Relaxed surfaces of PbZr3Si4O16 (Cm)

Miller indices refer to the conventional cell with roughly a = 9.0 Å, b = 6.6 Å, c = 9.0 Å, beta = 95.5°. A slab's termination, or an adsorbate's site, needn't be the most stable one. Unless it was free, the lattice is the bulk crystal's, which may come from another functional.

A (010) slab (64 O, 4 Pb, 16 Si and 12 Zr atoms), relaxed in r2SCAN+rVV10:
96
Lattice="8.9582 0 0 -0.8528 8.9216 0 0 0 27.423" pbc="T T F"
O 6.849 7.554 7.52
O 4.669 0.188 7.576
O 2.883 3.157 7.584
O -0.269 4.657 7.575
O 0.519 7.196 8.549
O 2.206 0.622 8.622
Si 5.467 1.098 8.632
O 7.119 1.209 8.588
O 0.414 2.264 8.636
Si 2.065 2.268 8.648
O 6.188 5.043 8.618
Si 0.565 5.54 8.627
O 2.209 5.574 8.622
O 4.425 6.639 8.605
O 5.345 2.734 8.659
Si 6.073 6.687 8.657
Pb 8.065 8.872 8.724
Zr 7.562 3.415 8.8
Zr 4.001 4.406 8.803
Zr 2.663 7.835 8.782
O 4.802 0.31 9.944
O 2.717 2.997 9.99
O -0.106 4.851 9.978
O 6.713 7.379 10.007
O 0.283 0.275 10.844
O 7.269 3.063 10.837
O 4.312 4.781 10.842
O 2.298 7.469 10.802
O 6.743 0.641 12.046
Si 1.01 1.122 12.035
Zr 7.08 7.775 12.041
Pb 4.499 0.022 12.066
O 2.637 1.147 12.06
O 4.906 2.332 12.051
Si 6.53 2.253 12.052
O 0.822 2.733 12.054
Zr 3.03 3.354 12.065
Zr -0.413 4.48 12.056
O 1.777 5.072 12.06
O 6.683 5.519 12.067
Si 5.062 5.564 12.063
O -0.037 6.703 12.057
Si 1.59 6.688 12.051
O 4.922 7.184 12.075
O 0.283 0.287 13.227
O 7.248 3.041 13.274
O 4.33 4.788 13.28
O 2.299 7.467 13.288
O 2.769 3.041 14.149
O -0.149 4.788 14.143
O 6.778 7.467 14.135
O 4.762 0.287 14.196
O 0.442 7.184 15.348
Pb 0.02 0.022 15.357
O 2.264 0.641 15.377
Si 5.489 1.122 15.387
O 7.117 1.147 15.363
O 0.427 2.332 15.372
Si 2.051 2.253 15.371
O 5.301 2.733 15.369
Zr 7.509 3.354 15.358
Zr 4.066 4.48 15.367
O 6.256 5.072 15.363
O 2.204 5.519 15.356
Si 0.583 5.564 15.36
O 4.443 6.703 15.366
Si 6.069 6.688 15.372
Zr 2.601 7.775 15.382
O 4.762 0.275 16.579
O 2.79 3.063 16.586
O -0.167 4.781 16.581
O 6.777 7.469 16.621
O 7.197 2.997 17.433
O 4.373 4.851 17.445
O 2.234 7.379 17.416
O 0.323 0.31 17.478
Zr 3.083 3.415 18.623
Zr 8.48 4.406 18.62
Zr 7.142 7.835 18.641
Pb 3.585 8.872 18.699
O 6.685 0.622 18.801
Si 0.987 1.098 18.791
O 2.64 1.209 18.835
O 4.893 2.264 18.787
Si 6.544 2.268 18.775
O 0.866 2.734 18.764
O 1.709 5.043 18.805
Si 5.044 5.54 18.796
O 6.688 5.574 18.801
O -0.054 6.639 18.818
Si 1.593 6.687 18.766
O 4.998 7.196 18.874
O 0.19 0.188 19.847
O 7.362 3.157 19.839
O 4.21 4.657 19.848
O 2.37 7.554 19.903

A (10-1) slab (64 O, 4 Pb, 16 Si and 12 Zr atoms), relaxed in r2SCAN+rVV10 with the first 40 atoms held:
96
Lattice="6.6299 0 0 0 12.0537 0 0 0 27.4333" pbc="T T F"
O 1.221 9.467 12.043
O 5.409 9.467 12.043
O 2.076 1.029 12.06
O 4.554 1.029 12.06
Zr 0 1.488 12.073
Pb 3.315 3.015 12.064
O 1.186 3.414 12.083
O 5.443 3.414 12.083
Si 0 4.528 12.058
Si 3.315 6.048 12.065
O 2.094 7.123 12.064
O 4.536 7.123 12.064
Zr 0 7.55 12.051
Zr 3.315 9.034 12.058
Si 0 10.535 12.065
Si 3.315 12.028 12.058
O 0 5.642 13.244
O 3.315 4.992 13.303
O 3.315 10.954 13.279
O 0 11.601 13.288
O 0 8.018 14.13
O 0 1.903 14.161
O 3.315 2.607 14.192
O 3.315 8.606 14.154
O 2.094 0.426 15.358
O 4.536 0.426 15.358
Si 3.315 1.493 15.38
Si 0 2.987 15.373
O 1.239 4.04 15.375
O 5.391 4.04 15.375
Zr 3.315 4.5 15.388
Pb 0 6.027 15.379
O 2.129 6.426 15.399
O 4.501 6.426 15.399
Si 3.315 7.54 15.373
Si 0 9.06 15.38
O 1.221 10.135 15.379
O 5.409 10.135 15.379
Zr 3.315 10.562 15.366
Zr 0 12.046 15.373
O 0 1.862 7.536
O 3.315 2.772 7.574
O 0 7.778 7.579
O 3.315 8.77 7.581
O 2.167 0.363 8.603
O 4.463 0.363 8.603
Si 3.315 1.555 8.622
O 1.192 4.161 8.63
O 5.438 4.161 8.63
O 2.124 6.427 8.62
O 4.506 6.427 8.62
Si 3.315 7.563 8.644
Si 0 8.985 8.643
O 1.211 10.107 8.633
O 5.419 10.107 8.633
Si 0 3.021 8.68
Pb 0 0.076 8.755
Zr 3.315 4.488 8.789
Zr 0 6.098 8.793
Zr 3.315 10.45 8.798
O 3.315 2.577 9.939
O 0 2.066 10.024
O 0 8.001 9.982
O 3.315 8.541 9.988
O 3.315 4.99 10.815
O 0 5.614 10.842
O 3.315 10.934 10.841
O 0 11.651 10.869
O 0 1.894 16.593
O 3.315 2.579 16.601
O 0 7.997 16.625
O 3.315 8.656 16.565
O 3.315 11.117 17.409
O 3.315 4.974 17.459
O 0 5.575 17.491
O 0 11.561 17.458
Zr 0 1.449 18.633
Zr 3.315 3.078 18.641
Zr 0 7.457 18.657
Pb 3.315 9.113 18.689
Si 3.315 0.006 18.759
O 2.122 1.141 18.807
O 4.508 1.141 18.807
O 1.189 3.403 18.797
O 5.441 3.403 18.797
Si 0 4.537 18.8
Si 3.315 5.967 18.793
O 2.105 7.093 18.807
O 4.525 7.093 18.807
Si 0 10.602 18.809
O 1.15 9.407 18.86
O 5.48 9.407 18.86
O 3.315 4.759 19.859
O 0 5.743 19.864
O 3.315 10.9 19.9
O 0 11.82 19.856

A (11-1) slab (48 O, 3 Pb, 12 Si and 9 Zr atoms), relaxed in r2SCAN+rVV10 with the first 24 atoms held:
72
Lattice="5.5724 0 0 0.9428 10.1412 0 0 0 28.4693" pbc="T T F"
O 1.292 0.392 12.192
O 1.965 4.688 12.188
O 4.578 5.525 12.208
O 5.193 9.673 12.21
Pb 1.631 2.536 13.071
Si 3.271 5.087 13.072
Zr 4.881 7.602 13.067
Si 6.5 10.121 13.067
O 5.39 1.339 13.944
O 3.437 3.725 13.947
O 3.125 6.459 13.935
O 1.073 8.751 13.93
O 5.896 6.441 14.549
O 3.861 8.772 14.537
O 2.677 1.379 14.576
O 0.592 3.677 14.59
Zr 4.412 2.514 15.422
Si 0.473 5.078 15.411
Zr 2.103 7.623 15.406
Si 3.725 10.129 15.416
O 1.781 5.562 16.249
O 4.086 0.417 16.281
O 4.753 4.584 16.268
O 2.408 9.706 16.264
O 0.439 1.863 7.409
O 6.073 8.283 7.399
O 2.878 3.322 7.462
O 3.639 6.816 7.451
Si 1.685 2.557 8.287
Si 4.831 7.585 8.276
Pb 0.007 -0.001 8.365
Zr 3.254 5.072 8.497
O 1.988 1.225 9.21
O 1.366 3.916 9.201
O 5.142 6.23 9.199
O 4.533 8.908 9.209
O 4.6 1.125 9.923
O 4.254 3.913 9.896
O 2.244 6.236 9.878
O 1.931 9.006 9.908
Si 4.433 2.525 10.735
Zr 0.473 5.09 10.727
Si 2.082 7.613 10.74
Zr 3.729 10.121 10.719
O 3.143 2.043 11.591
O 5.727 3.031 11.575
O 0.777 7.17 11.587
O 3.385 8.03 11.602
O 0.314 2.064 16.885
O 2.92 2.929 16.889
O 3.594 7.22 16.88
O 6.199 8.059 16.877
Si 1.608 2.516 17.747
Si 4.905 7.618 17.744
Pb 3.256 5.069 17.773
Zr 6.513 10.136 17.759
O 1.783 1.127 18.591
O 1.397 3.875 18.621
O 5.108 6.26 18.621
O 4.738 9.003 18.596
O 4.7 1.19 19.275
O 1.818 8.943 19.271
O 4.16 3.939 19.376
O 2.347 6.195 19.372
Zr 6.039 5.067 20.033
Zr 3.729 10.136 19.993
Si 2.091 7.617 20.25
Si 4.42 2.517 20.251
O 3.19 1.747 21.021
O 5.638 3.274 21.048
O 0.872 6.861 21.046
O 3.32 8.385 21.022

A (010) slab (96 O, 6 Pb, 24 Si and 18 Zr atoms), relaxed in r2SCAN+rVV10 with the first 48 atoms held:
144
Lattice="8.9582 0 0 -0.8528 8.9216 0 0 0 34.0528" pbc="T T F"
O 2.766 3.041 14.148
O -0.152 4.791 14.148
O 6.77 7.455 14.13
O 4.765 0.283 14.183
Pb 0.004 0.001 15.369
O 2.25 0.631 15.369
Si 5.495 1.125 15.369
O 7.123 1.152 15.369
Si 2.044 2.246 15.369
O 0.418 2.314 15.369
O 5.31 2.734 15.369
Zr 7.523 3.367 15.369
Zr 4.047 4.46 15.369
O 6.242 5.06 15.369
O 2.205 5.533 15.369
Si 0.582 5.566 15.369
O 4.434 6.689 15.369
Si 6.06 6.676 15.369
O 0.451 7.19 15.369
Zr 2.61 7.786 15.369
O 4.765 0.283 16.555
O 2.766 3.041 16.59
O -0.152 4.791 16.59
O 6.77 7.455 16.608
O 2.291 7.455 17.445
O 0.286 0.283 17.498
O 7.245 3.041 17.463
O 4.327 4.791 17.463
Pb 4.483 0.001 18.684
O 6.729 0.631 18.684
Si 1.016 1.125 18.684
O 2.643 1.152 18.684
Si 6.523 2.246 18.684
O 4.897 2.314 18.684
O 0.831 2.734 18.684
Zr 3.044 3.367 18.684
Zr 8.526 4.46 18.684
O 1.763 5.06 18.684
O 6.684 5.533 18.684
Si 5.061 5.566 18.684
O -0.045 6.689 18.684
Si 1.581 6.676 18.684
O 4.931 7.19 18.684
Zr 7.089 7.786 18.684
O 0.286 0.283 19.87
O 7.245 3.041 19.905
O 4.327 4.791 19.905
O 2.291 7.455 19.923
O 6.847 7.551 7.52
O 4.666 0.185 7.571
O 2.88 3.154 7.584
O -0.273 4.653 7.576
O 0.515 7.192 8.549
O 2.203 0.618 8.621
Si 5.464 1.095 8.626
O 7.116 1.206 8.587
O 0.411 2.26 8.637
Si 2.061 2.264 8.647
O 6.185 5.04 8.619
Si 0.562 5.536 8.627
O 2.205 5.57 8.621
O 4.422 6.636 8.603
O 5.342 2.731 8.656
Si 6.07 6.684 8.657
Pb 8.061 8.868 8.726
Zr 7.559 3.412 8.801
Zr 3.998 4.403 8.802
Zr 2.659 7.831 8.777
O 4.798 0.307 9.938
O 2.715 2.993 9.99
O -0.109 4.847 9.979
O 6.708 7.376 10.007
O 0.281 0.272 10.848
O 7.266 3.06 10.839
O 4.308 4.778 10.841
O 2.294 7.465 10.798
O 6.741 0.639 12.048
Si 1.006 1.116 12.042
Si 1.586 6.684 12.048
Zr 7.076 7.772 12.043
Pb 4.497 0.019 12.055
O 2.634 1.143 12.063
O 4.905 2.329 12.052
Si 6.529 2.252 12.057
O 0.819 2.728 12.059
Zr 3.027 3.351 12.062
Zr -0.417 4.476 12.058
O 1.773 5.069 12.06
O 6.678 5.515 12.067
Si 5.057 5.56 12.064
O -0.04 6.699 12.057
O 4.917 7.18 12.072
O 0.279 0.279 13.232
O 7.249 3.042 13.278
O 4.323 4.783 13.28
O 2.297 7.465 13.283
O 4.758 0.279 20.821
O 2.77 3.042 20.775
O -0.157 4.783 20.772
O 6.776 7.465 20.77
Pb 0.018 0.019 21.998
O 2.261 0.639 22.005
Si 5.485 1.116 22.01
O 7.114 1.143 21.99
O 0.426 2.329 22.001
Si 2.05 2.252 21.996
O 5.298 2.728 21.994
Zr 7.506 3.351 21.99
Zr 4.062 4.476 21.995
O 6.252 5.069 21.993
O 2.199 5.515 21.985
Si 0.578 5.56 21.989
O 4.44 6.699 21.996
Si 6.065 6.684 22.005
O 0.437 7.18 21.981
Zr 2.597 7.772 22.01
O 4.76 0.272 23.205
O 2.787 3.06 23.214
O -0.171 4.778 23.211
O 6.773 7.465 23.255
O 2.229 7.376 24.046
O 0.319 0.307 24.115
O 7.194 2.993 24.063
O 4.37 4.847 24.074
Zr 3.08 3.412 25.252
Zr 8.477 4.403 25.25
Zr 7.138 7.831 25.276
Pb 3.582 8.868 25.326
O 6.682 0.618 25.432
Si 0.985 1.095 25.427
O 4.89 2.26 25.416
Si 6.54 2.264 25.406
O 0.863 2.731 25.397
O 1.706 5.04 25.434
Si 5.041 5.536 25.426
O 6.684 5.57 25.432
O -0.057 6.636 25.45
Si 1.59 6.684 25.395
O 2.637 1.206 25.466
O 4.995 7.192 25.504
O 0.187 0.185 26.482
O 7.359 3.154 26.469
O 4.206 4.653 26.477
O 2.367 7.551 26.533
